Relaxed crystal structures

MgAl2Te4 (I-4), relaxed in r2SCAN:
{"group": "I-4", "cell": {"a": 6.246, "c": 11.813}, "sites": [["Mg", "2a", 0, 0, 0], ["Al", "2b", 0, 0, 0.5], ["Al", "2c", 0, 0.5, 0.25], ["Te", "8g", 0.2326, 0.2429, 0.6347]]}

RuSi2 (Cmce), relaxed in r2SCAN:
{"group": "Cmce", "cell": {"a": 10.136, "b": 8.071, "c": 8.172}, "sites": [["Ru", "8d", 0.2148, 0, 0], ["Ru", "8f", 0, 0.1887, 0.1829], ["Si", "16g", 0.1269, 0.0508, 0.7248], ["Si", "16g", 0.1277, 0.2227, 0.4441]]}

RuSi2 (Cmce), relaxed in r2SCANh:
{"group": "Cmce", "cell": {"a": 10.107, "b": 8.043, "c": 8.144}, "sites": [["Ru", "8d", 0.2146, 0, 0], ["Ru", "8f", 0, 0.1887, 0.1827], ["Si", "16g", 0.1269, 0.0507, 0.7247], ["Si", "16g", 0.1278, 0.2227, 0.4439]]}

PrAsTe (Pnma), relaxed in r2SCAN:
{"group": "Pnma", "cell": {"a": 7.831, "b": 4.16, "c": 10.314}, "sites": [["Pr", "4c", 0.2262, 0.25, 0.1577], ["As", "4c", 0.09, 0.25, 0.4619], ["Te", "4c", 0.09, 0.25, 0.8512]]}

Cs3BAs2 (C2/c), relaxed in r2SCAN:
{"group": "C2/c", "cell": {"a": 10.091, "b": 9.933, "c": 10.147, "beta": 110.34}, "sites": [["Cs", "4e", 0, 0.1534, 0.25], ["Cs", "8f", 0.2051, 0.4469, 0.9808], ["B", "4e", 0, 0.7864, 0.25], ["As", "8f", 0.1206, 0.216, 0.6458]]}

Cs3BAs2 (C2/c), relaxed in r2SCAN:
{"group": "C2/c", "cell": {"a": 9.529, "b": 9.507, "c": 9.728, "beta": 97.82}, "sites": [["Cs", "4e", 0, 0.2145, 0.25], ["Cs", "8f", 0.2254, 0.4622, 1.0294], ["B", "4e", 0, 0.6118, 0.25], ["As", "8f", 0.0798, 0.782, 0.158]]}

Al2SiTe (P-3m1), relaxed in r2SCAN:
{"group": "P-3m1", "cell": {"a": 4.139, "c": 14.387}, "sites": [["Al", "2d", "1/3", "2/3", 0.929], ["Al", "2d", "1/3", "2/3", 0.2793], ["Si", "2d", "1/3", "2/3", 0.1124], ["Te", "2d", "1/3", "2/3", 0.6348]]}

Al2SiTe (C2/m), relaxed in r2SCAN:
{"group": "C2/m", "cell": {"a": 7.146, "b": 4.178, "c": 14.289, "beta": 89.42}, "sites": [["Al", "4i", 0.3675, 0, 0.9288], ["Al", "4i", 0.3409, 0, 0.278], ["Si", "4i", 0.2898, 0, 0.111], ["Te", "4i", 0.6731, 0, 0.3644]]}

Al2SiTe (C2/m), relaxed in r2SCAN:
{"group": "C2/m", "cell": {"a": 7.233, "b": 4.131, "c": 14.205, "beta": 90.29}, "sites": [["Al", "4i", 0.2812, 0, 0.9312], ["Al", "4i", 0.3279, 0, 0.2766], ["Si", "4i", 0.3915, 0, 0.109], ["Te", "4i", 0.6621, 0, 0.3636]]}
